Relaxed surfaces of Rh2InSbSn2 (Fmm2)

Miller indices refer to the conventional cell with roughly a = 9.2 Å, b = 5.7 Å, c = 9.1 Å. A slab's termination, or an adsorbate's site, needn't be the most stable one. Unless it was free, the lattice is the bulk crystal's, which may come from another functional.

A (001) slab (2 In, 4 Rh, 2 Sb and 4 Sn atoms), relaxed in RPBE with the first 6 atoms held:
12
Lattice="5.4516 0 0 -2.3602 4.9142 0 0 0 22.1065" pbc="T T F"
Sb 0 0 5.938
Rh 2.726 0 6.868
Rh -1.18 2.457 6.868
In 1.546 2.457 7.194
Sn 4.174 0.804 9.042
Sn -1.082 4.11 9.042
Sb 1.546 2.457 10.635
Rh 2.726 0 11.321
Rh -1.18 2.457 11.321
In 0 0 12.16
Sn 2.885 1.615 13.678
Sn 0.207 3.299 13.678

A (001) slab (2 In, 4 Rh, 2 Sb and 4 Sn atoms), relaxed in RPBE with the first 6 atoms held:
12
Lattice="5.4516 0 0 -2.3602 4.9142 0 0 0 22.1065" pbc="T T F"
Sn 2.874 1.621 5.919
Sn 0.217 3.293 5.919
In 0 0 7.459
Rh 2.726 0 8.249
Rh -1.18 2.457 8.249
Sb 1.546 2.457 9.042
Sn 4.19 0.793 10.541
Sn -1.099 4.121 10.541
In 1.546 2.457 12.39
Rh 2.726 0 12.711
Rh -1.18 2.457 12.711
Sb 0 0 13.651

A (001) slab with CO added as an adsorbate (1 C, 2 In, 1 O, 4 Rh, 2 Sb and 4 Sn atoms), relaxed in RPBE with the first 6 atoms held:
14
Lattice="5.4516 0 0 -2.3602 4.9142 0 0 0 22.1065" pbc="T T F"
Sn 2.874 1.621 5.919
Sn 0.217 3.293 5.919
In 0 0 7.459
Rh 2.726 0 8.249
Rh -1.18 2.457 8.249
Sb 1.546 2.457 9.042
Sn 4.184 0.815 10.544
Sn -1.102 4.093 10.543
In 1.544 2.418 12.319
Rh 0.375 4.895 12.667
Rh -1.171 2.465 12.967
Sb 2.997 4.882 13.69
C -1.048 2.536 14.851
O -0.958 2.586 16.009

A (001) slab with CO added as an adsorbate (1 C, 2 In, 1 O, 4 Rh, 2 Sb and 4 Sn atoms), relaxed in RPBE with the first 6 atoms held:
14
Lattice="5.4516 0 0 -2.3602 4.9142 0 0 0 22.1065" pbc="T T F"
Sn 2.874 1.621 5.919
Sn 0.217 3.293 5.919
In 0 0 7.459
Rh 2.726 0 8.249
Rh -1.18 2.457 8.249
Sb 1.546 2.457 9.042
Sn 4.211 0.78 10.526
Sn -1.088 4.114 10.566
In 1.629 2.406 12.207
Rh -1.119 2.476 12.872
Rh 0.372 4.851 12.874
Sb 5.246 0.128 13.884
C -0.104 3.49 14.318
O 0.115 3.353 15.476
